Relaxed structures: monolayer MoSSe (S side down) on Sc(10-10)

The learned potential PET-MAD placed the sheet on the contact. DFT then relaxed the sheet and the contact's outer planes.

The sheet on a slab of the contact (Mo17S17Sc54Se17), relaxed in r2SCAN+rVV10:
105
Lattice="-1.6183 8.4091 0 -17.8016 -2.803 0 0 0 25.3374" pbc="T T F"
Sc -14.835 -2.336 6.977
Sc -8.901 -1.401 6.977
Sc -2.967 -0.467 6.977
Sc -13.396 0.779 6.977
Sc -7.462 1.713 6.977
Sc -1.528 2.647 6.977
Sc -17.892 2.959 6.977
Sc -11.958 3.893 6.977
Sc -6.024 4.827 6.977
Sc -11.868 -1.869 7.926
Sc -5.934 -0.934 7.926
Sc 0 0 7.926
Sc -16.363 0.311 7.926
Sc -10.429 1.246 7.926
Sc -4.495 2.18 7.926
Sc -14.925 3.426 7.926
Sc -8.991 4.36 7.926
Sc -3.057 5.295 7.926
Sc -14.115 -0.779 9.715
Sc -8.181 0.156 9.715
Sc -2.248 1.09 9.715
Sc -12.677 2.336 9.715
Sc -6.743 3.27 9.715
Sc -0.809 4.205 9.715
Sc -17.172 4.516 9.715
Sc -11.238 5.45 9.715
Sc -5.305 6.385 9.715
Sc -17.082 -1.246 10.59
Sc -11.149 -0.311 10.59
Sc -5.215 0.623 10.59
Sc -15.644 1.869 10.59
Sc -9.71 2.803 10.59
Sc -3.776 3.737 10.59
Sc -14.205 4.983 10.59
Sc -8.271 5.918 10.59
Sc -2.338 6.852 10.59
Sc -13.487 1.092 12.104
Sc -16.375 5.681 12.441
Sc -17.853 2.483 12.545
Sc -4.552 7.9 12.841
Sc -1.347 2.353 12.938
Sc -6.128 4.984 12.885
Sc -7.758 2.124 13.018
Sc -9.33 -0.707 13.091
Sc -6.208 -0.654 13.185
Sc -11.037 2.074 13.232
Sc -4.566 2.252 13.228
Sc -12.567 4.866 13.214
Sc -9.443 4.89 13.215
Sc -3.008 5.164 13.212
Sc -19.205 5.255 13.223
Sc -12.535 -0.979 13.37
Sc -15.904 -0.18 13.401
Sc -14.997 3.001 13.511
S -17.287 4.172 14.38
S -12.972 1.292 14.63
S -2.825 1.313 14.743
S -1.162 4.247 14.721
S -6.043 6.854 14.675
S -7.682 4.013 14.766
S -9.378 1.205 14.864
S -6.182 1.237 14.894
S -4.547 4.128 14.941
S -9.391 6.814 14.909
S -14.301 -1.583 14.967
S -10.908 -1.581 15.007
S -17.522 -1.402 14.998
S -10.99 3.974 14.979
S -2.912 6.978 14.964
S -15.946 1.412 15.331
S -14.154 4.247 15.358
Mo -6.025 -0.701 16.503
Mo -7.783 2.216 16.508
Mo -4.432 2.157 16.48
Mo -1.402 2.407 16.544
Mo -18.864 4.941 16.509
Mo -2.722 4.96 16.546
Mo -6.214 5.121 16.482
Mo -4.681 7.887 16.478
Mo -12.608 -0.592 16.619
Mo -9.359 -0.582 16.588
Mo -10.969 2.113 16.603
Mo -9.3 4.907 16.563
Mo -15.777 -0.614 16.66
Mo -14.126 2.217 16.67
Mo -17.693 2.31 16.706
Mo -12.434 5.02 16.715
Mo -15.975 5.104 16.704
Se -6.101 1.243 18.123
Se -4.522 4.101 18.105
Se -2.902 6.945 18.081
Se -17.539 -1.537 18.152
Se -2.883 1.279 18.204
Se -7.656 4.038 18.213
Se -9.299 6.839 18.189
Se -10.95 -1.488 18.31
Se -12.551 1.24 18.315
Se -15.879 1.317 18.322
Se -9.295 1.26 18.254
Se -10.852 3.982 18.311
Se -6.09 6.866 18.251
Se -14.191 -1.482 18.369
Se -17.492 4.112 18.422
Se -14.202 4.127 18.354
Se -1.318 4.066 18.403

The sheet on a slab of the contact (Mo17S17Sc72Se17), relaxed in r2SCAN+rVV10:
123
Lattice="-1.6183 8.4091 0 -17.8016 -2.803 0 0 0 28.2121" pbc="T T F"
Sc -14.115 -0.779 7.02
Sc -8.181 0.156 7.02
Sc -2.248 1.09 7.02
Sc -12.677 2.336 7.02
Sc -6.743 3.27 7.02
Sc -0.809 4.205 7.02
Sc -17.172 4.516 7.02
Sc -11.238 5.45 7.02
Sc -5.305 6.385 7.02
Sc -17.082 -1.246 7.991
Sc -11.149 -0.311 7.991
Sc -5.215 0.623 7.991
Sc -15.644 1.869 7.991
Sc -9.71 2.803 7.991
Sc -3.776 3.737 7.991
Sc -14.205 4.983 7.991
Sc -8.271 5.918 7.991
Sc -2.338 6.852 7.991
Sc -14.835 -2.336 9.768
Sc -8.901 -1.401 9.768
Sc -2.967 -0.467 9.768
Sc -13.396 0.779 9.768
Sc -7.462 1.713 9.768
Sc -1.528 2.647 9.768
Sc -17.892 2.959 9.768
Sc -11.958 3.893 9.768
Sc -6.024 4.827 9.768
Sc -11.868 -1.869 10.695
Sc -5.934 -0.934 10.695
Sc 0 0 10.695
Sc -16.363 0.311 10.695
Sc -10.429 1.246 10.695
Sc -4.495 2.18 10.695
Sc -14.925 3.426 10.695
Sc -8.991 4.36 10.695
Sc -3.057 5.295 10.695
Sc -14.115 -0.779 12.709
Sc -8.181 0.156 12.709
Sc -2.248 1.09 12.709
Sc -12.677 2.336 12.709
Sc -6.743 3.27 12.709
Sc -0.809 4.205 12.709
Sc -17.172 4.516 12.709
Sc -11.238 5.45 12.709
Sc -5.305 6.385 12.709
Sc -17.082 -1.246 13.489
Sc -11.149 -0.311 13.489
Sc -5.215 0.623 13.489
Sc -15.644 1.869 13.489
Sc -9.71 2.803 13.489
Sc -3.776 3.737 13.489
Sc -14.205 4.983 13.489
Sc -8.271 5.918 13.489
Sc -2.338 6.852 13.489
Sc -17.941 3.274 15.075
Sc -1.444 2.289 15.34
Sc -4.537 7.52 15.427
Sc -8.948 -1.29 15.711
Sc -7.391 1.658 15.668
Sc -12.167 4.237 15.836
Sc -5.812 4.541 15.803
Sc -13.742 1.389 15.916
Sc -15.351 -1.454 16.016
Sc -12.22 -1.402 16.112
Sc -10.617 1.479 16.072
Sc -4.259 1.837 16.117
Sc -15.451 4.178 16.12
Sc -8.988 4.398 16.125
Sc -7.459 7.335 16.107
Sc -16.985 1.144 16.263
Sc -2.595 4.817 16.273
Sc -1.703 8.03 16.349
S -2.34 0.76 17.285
S -8.838 0.579 17.556
S -17.322 3.406 17.623
S -7.256 3.447 17.642
S -12.087 6.139 17.648
S -5.597 6.413 17.608
S -13.772 3.31 17.712
S -15.308 0.514 17.837
S -12.188 0.535 17.781
S -10.605 3.371 17.785
S -15.419 6.105 17.835
S -8.978 6.277 17.839
S -5.73 0.722 17.878
S -0.951 3.387 17.857
S -4.168 3.573 17.903
S -16.967 -2.035 18.224
S -2.567 6.381 18.213
Mo -12.1 -1.378 19.423
Mo -9.024 -1.124 19.381
Mo -10.432 1.419 19.388
Mo -13.794 1.538 19.448
Mo -3.863 1.49 19.392
Mo -7.515 1.602 19.381
Mo -15.391 4.231 19.449
Mo -12.22 4.342 19.383
Mo -8.86 4.3 19.368
Mo -5.84 4.574 19.441
Mo -7.153 7.102 19.443
Mo -17.032 1.514 19.487
Mo -2.421 4.353 19.545
Mo -15.246 -1.253 19.577
Mo -0.972 1.632 19.582
Mo -18.579 4.38 19.571
Mo -4.319 7.248 19.606
Se -5.707 0.684 20.975
Se -10.535 3.373 21
Se -4.175 3.415 21.041
Se -8.956 6.241 21
Se -12.113 0.556 21.055
Se -13.73 3.379 21.117
Se -7.313 3.42 21.092
Se -12.084 6.164 21.09
Se -17.004 -2.126 21.241
Se -15.373 0.64 21.18
Se -8.906 0.596 21.173
Se -16.972 3.368 21.172
Se -0.825 3.463 21.242
Se -15.279 6.102 21.163
Se -2.511 6.265 21.225
Se -2.498 0.655 21.306
Se -5.752 6.218 21.31
